Relaxed structures from a DFT study of SiCl3 adsorbed on Cu(111)

They can include metastable forms and reference structures, such as a clean host or a free molecule. Learned potentials proposed many of the starting structures, and made any amorphous part.

A slab (Cl3Cu64Si), relaxed in rev-vdW-DF2 with the first 32 atoms held:
68
Lattice="10.2041 0 0 -5.102 8.837 0 0 0 22.5" pbc="T T F"
Cu 1.276 0.736 6
Cu 3.826 0.736 6
Cu 6.378 0.736 6
Cu 8.929 0.736 6
Cu 0 2.946 6
Cu 2.551 2.946 6
Cu 5.102 2.946 6
Cu 7.653 2.946 6
Cu -1.276 5.155 6
Cu 1.275 5.155 6
Cu 3.826 5.155 6
Cu 6.378 5.155 6
Cu -2.551 7.364 6
Cu 0 7.364 6
Cu 2.551 7.364 6
Cu 5.102 7.364 6
Cu 0 0 8.083
Cu 2.551 0 8.083
Cu 5.102 0 8.083
Cu 7.653 0 8.083
Cu -1.276 2.209 8.083
Cu 1.275 2.209 8.083
Cu 3.826 2.209 8.083
Cu 6.378 2.209 8.083
Cu -2.551 4.418 8.083
Cu 0 4.418 8.083
Cu 2.551 4.418 8.083
Cu 5.102 4.418 8.083
Cu -3.827 6.628 8.083
Cu -1.276 6.628 8.083
Cu 1.276 6.628 8.083
Cu 3.826 6.628 8.083
Cu -0.03 1.486 10.14
Cu 5.067 1.491 10.149
Cu -1.307 3.699 10.148
Cu 6.343 3.702 10.144
Cu -0.034 5.908 10.145
Cu 2.519 5.91 10.148
Cu 5.07 5.909 10.143
Cu -3.861 8.122 10.146
Cu 1.243 8.118 10.149
Cu 2.515 1.501 10.156
Cu 7.624 1.491 10.155
Cu 1.252 3.69 10.167
Cu 3.783 3.696 10.167
Cu -2.586 5.914 10.153
Cu -1.315 8.119 10.151
Cu 3.799 8.123 10.156
Cu 1.227 0.742 12.194
Cu 3.801 0.751 12.195
Cu 6.337 0.757 12.209
Cu 8.876 0.754 12.221
Cu -0.055 2.974 12.195
Cu 5.076 2.97 12.201
Cu 7.609 2.971 12.208
Cu -1.316 5.177 12.206
Cu 1.232 5.193 12.2
Cu 3.791 5.191 12.202
Cu 6.336 5.176 12.209
Cu -2.589 7.374 12.218
Cu -0.037 7.384 12.209
Cu 2.508 7.386 12.213
Cu 5.054 7.374 12.205
Cu 2.523 2.987 12.279
Si 1.358 1.05 14.416
Cl 2.412 2.86 14.916
Cl -0.454 1.267 15.444
Cl -2.696 8.427 15.486

A slab (Cl3Cu64Si), relaxed in rev-vdW-DF2 with the first 32 atoms held:
68
Lattice="10.2041 0 0 -5.102 8.837 0 0 0 22.5" pbc="T T F"
Cu 1.276 0.736 6
Cu 3.826 0.736 6
Cu 6.378 0.736 6
Cu 8.929 0.736 6
Cu 0 2.946 6
Cu 2.551 2.946 6
Cu 5.102 2.946 6
Cu 7.653 2.946 6
Cu -1.276 5.155 6
Cu 1.275 5.155 6
Cu 3.826 5.155 6
Cu 6.378 5.155 6
Cu -2.551 7.364 6
Cu 0 7.364 6
Cu 2.551 7.364 6
Cu 5.102 7.364 6
Cu 0 0 8.083
Cu 2.551 0 8.083
Cu 5.102 0 8.083
Cu 7.653 0 8.083
Cu -1.276 2.209 8.083
Cu 1.275 2.209 8.083
Cu 3.826 2.209 8.083
Cu 6.378 2.209 8.083
Cu -2.551 4.418 8.083
Cu 0 4.418 8.083
Cu 2.551 4.418 8.083
Cu 5.102 4.418 8.083
Cu -3.827 6.628 8.083
Cu -1.276 6.628 8.083
Cu 1.276 6.628 8.083
Cu 3.826 6.628 8.083
Cu -0.033 1.488 10.145
Cu 2.519 1.491 10.146
Cu 5.069 1.491 10.142
Cu 7.617 1.493 10.145
Cu -1.313 3.698 10.149
Cu 3.799 3.7 10.149
Cu -2.583 5.914 10.146
Cu -0.035 5.909 10.149
Cu 2.521 5.909 10.148
Cu 1.242 8.123 10.14
Cu 1.242 3.697 10.15
Cu 6.341 3.713 10.156
Cu 5.072 5.913 10.153
Cu -3.86 8.105 10.178
Cu -1.318 8.114 10.159
Cu 3.803 8.111 10.161
Cu 1.235 0.772 12.199
Cu 3.789 0.768 12.2
Cu 6.333 0.76 12.206
Cu 8.881 0.77 12.196
Cu -0.038 2.964 12.212
Cu 2.508 2.963 12.214
Cu 5.055 2.958 12.207
Cu 7.614 2.96 12.21
Cu -1.299 5.16 12.195
Cu 1.236 5.171 12.207
Cu 3.77 5.159 12.194
Cu 6.342 5.169 12.22
Cu -2.575 7.396 12.249
Cu -0.028 7.388 12.195
Cu 2.494 7.385 12.194
Cu 5.041 7.401 12.261
Si 6.392 5.867 14.374
Cl -2.183 7.094 14.997
Cl 4.737 7.072 14.989
Cl 6.399 4.303 15.749

A slab (Cl3Cu64Si), relaxed in rev-vdW-DF2 with the first 32 atoms held:
68
Lattice="10.2041 0 0 -5.102 8.837 0 0 0 22.5" pbc="T T F"
Cu 1.276 0.736 6
Cu 3.826 0.736 6
Cu 6.378 0.736 6
Cu 8.929 0.736 6
Cu 0 2.946 6
Cu 2.551 2.946 6
Cu 5.102 2.946 6
Cu 7.653 2.946 6
Cu -1.276 5.155 6
Cu 1.275 5.155 6
Cu 3.826 5.155 6
Cu 6.378 5.155 6
Cu -2.551 7.364 6
Cu 0 7.364 6
Cu 2.551 7.364 6
Cu 5.102 7.364 6
Cu 0 0 8.083
Cu 2.551 0 8.083
Cu 5.102 0 8.083
Cu 7.653 0 8.083
Cu -1.276 2.209 8.083
Cu 1.275 2.209 8.083
Cu 3.826 2.209 8.083
Cu 6.378 2.209 8.083
Cu -2.551 4.418 8.083
Cu 0 4.418 8.083
Cu 2.551 4.418 8.083
Cu 5.102 4.418 8.083
Cu -3.827 6.628 8.083
Cu -1.276 6.628 8.083
Cu 1.276 6.628 8.083
Cu 3.826 6.628 8.083
Cu -0.033 1.491 10.149
Cu 5.068 1.494 10.145
Cu -1.31 3.701 10.149
Cu 3.797 3.696 10.141
Cu -0.034 5.911 10.144
Cu 2.519 5.908 10.148
Cu -3.858 8.119 10.148
Cu -1.307 8.118 10.143
Cu 3.793 8.117 10.145
Cu 2.524 1.496 10.156
Cu 7.613 1.492 10.151
Cu 1.247 3.7 10.155
Cu 6.342 3.71 10.155
Cu -2.594 5.905 10.168
Cu 5.079 5.899 10.167
Cu 1.24 8.123 10.153
Cu 3.779 0.746 12.205
Cu 6.34 0.746 12.218
Cu 1.233 0.759 12.213
Cu 8.892 0.756 12.208
Cu -0.04 2.966 12.209
Cu 2.499 2.963 12.221
Cu 5.054 2.951 12.194
Cu 7.627 2.96 12.195
Cu -1.301 5.179 12.201
Cu 1.232 5.181 12.208
Cu 3.771 5.183 12.195
Cu -2.587 7.4 12.202
Cu -0.042 7.385 12.209
Cu 2.51 7.386 12.206
Cu 5.059 7.402 12.2
Cu 6.349 5.197 12.278
Si 5.195 3.253 14.416
Cl 6.241 5.068 14.916
Cl 6.257 1.796 15.479
Cl 3.386 3.456 15.451

A slab (Cl3Cu64Si), relaxed in rev-vdW-DF2 with the first 32 atoms held:
68
Lattice="10.2041 0 0 -5.102 8.837 0 0 0 22.5" pbc="T T F"
Cu 1.276 0.736 6
Cu 3.826 0.736 6
Cu 6.378 0.736 6
Cu 8.929 0.736 6
Cu 0 2.946 6
Cu 2.551 2.946 6
Cu 5.102 2.946 6
Cu 7.653 2.946 6
Cu -1.276 5.155 6
Cu 1.275 5.155 6
Cu 3.826 5.155 6
Cu 6.378 5.155 6
Cu -2.551 7.364 6
Cu 0 7.364 6
Cu 2.551 7.364 6
Cu 5.102 7.364 6
Cu 0 0 8.083
Cu 2.551 0 8.083
Cu 5.102 0 8.083
Cu 7.653 0 8.083
Cu -1.276 2.209 8.083
Cu 1.275 2.209 8.083
Cu 3.826 2.209 8.083
Cu 6.378 2.209 8.083
Cu -2.551 4.418 8.083
Cu 0 4.418 8.083
Cu 2.551 4.418 8.083
Cu 5.102 4.418 8.083
Cu -3.827 6.628 8.083
Cu -1.276 6.628 8.083
Cu 1.276 6.628 8.083
Cu 3.826 6.628 8.083
Cu 2.515 1.491 10.145
Cu 5.069 1.49 10.148
Cu 7.622 1.489 10.145
Cu 1.238 3.704 10.143
Cu 6.345 3.7 10.149
Cu -2.582 5.909 10.15
Cu 2.516 5.907 10.141
Cu -3.86 8.12 10.144
Cu 3.793 8.118 10.145
Cu -0.033 1.494 10.151
Cu -1.301 3.701 10.152
Cu 3.789 3.704 10.154
Cu -0.029 5.918 10.156
Cu 5.065 5.91 10.154
Cu -1.298 8.111 10.17
Cu 1.234 8.108 10.168
Cu 1.232 0.757 12.209
Cu 3.78 0.772 12.198
Cu 6.342 0.772 12.2
Cu 8.887 0.757 12.21
Cu -0.046 2.953 12.217
Cu 2.514 2.958 12.206
Cu 5.064 2.968 12.212
Cu 7.608 2.963 12.208
Cu -1.33 5.167 12.195
Cu 1.246 5.163 12.193
Cu 3.798 5.176 12.218
Cu 6.337 5.176 12.209
Cu -2.608 7.386 12.201
Cu 2.529 7.393 12.194
Cu 5.063 7.39 12.21
Cu -0.049 7.405 12.285
Si 1.035 5.421 14.415
Cl 0.054 7.267 14.929
Cl -0.128 3.985 15.405
Cl 2.813 5.518 15.51

A slab (Cl3Cu64Si), relaxed in rev-vdW-DF2 with the first 32 atoms held:
68
Lattice="10.2041 0 0 -5.102 8.837 0 0 0 22.5" pbc="T T F"
Cu 1.276 0.736 6
Cu 3.826 0.736 6
Cu 6.378 0.736 6
Cu 8.929 0.736 6
Cu 0 2.946 6
Cu 2.551 2.946 6
Cu 5.102 2.946 6
Cu 7.653 2.946 6
Cu -1.276 5.155 6
Cu 1.275 5.155 6
Cu 3.826 5.155 6
Cu 6.378 5.155 6
Cu -2.551 7.364 6
Cu 0 7.364 6
Cu 2.551 7.364 6
Cu 5.102 7.364 6
Cu 0 0 8.083
Cu 2.551 0 8.083
Cu 5.102 0 8.083
Cu 7.653 0 8.083
Cu -1.276 2.209 8.083
Cu 1.275 2.209 8.083
Cu 3.826 2.209 8.083
Cu 6.378 2.209 8.083
Cu -2.551 4.418 8.083
Cu 0 4.418 8.083
Cu 2.551 4.418 8.083
Cu 5.102 4.418 8.083
Cu -3.827 6.628 8.083
Cu -1.276 6.628 8.083
Cu 1.276 6.628 8.083
Cu 3.826 6.628 8.083
Cu -0.032 1.493 10.149
Cu 2.517 1.494 10.147
Cu 5.068 1.491 10.145
Cu 7.622 1.492 10.148
Cu 1.238 3.707 10.145
Cu 6.346 3.7 10.148
Cu -2.582 5.912 10.145
Cu -0.026 5.91 10.142
Cu -3.859 8.12 10.144
Cu 3.792 8.119 10.149
Cu -1.302 3.704 10.154
Cu 3.789 3.714 10.169
Cu 2.525 5.906 10.155
Cu 5.057 5.906 10.169
Cu -1.305 8.116 10.155
Cu 1.241 8.112 10.151
Cu 1.234 0.758 12.21
Cu 3.785 0.762 12.206
Cu 6.338 0.767 12.204
Cu 8.887 0.762 12.211
Cu -0.05 2.957 12.212
Cu 2.505 2.953 12.196
Cu 5.072 2.958 12.2
Cu 7.614 2.965 12.212
Cu -1.325 5.177 12.205
Cu 1.221 5.177 12.198
Cu 6.353 5.176 12.197
Cu -2.594 7.388 12.209
Cu -0.049 7.397 12.222
Cu 2.512 7.406 12.195
Cu 5.069 7.403 12.201
Cu 3.808 5.179 12.283
Si 1.557 5.389 14.411
Cl 3.638 5.216 14.932
Cl 1.012 7.208 15.315
Cl 0.653 3.924 15.59
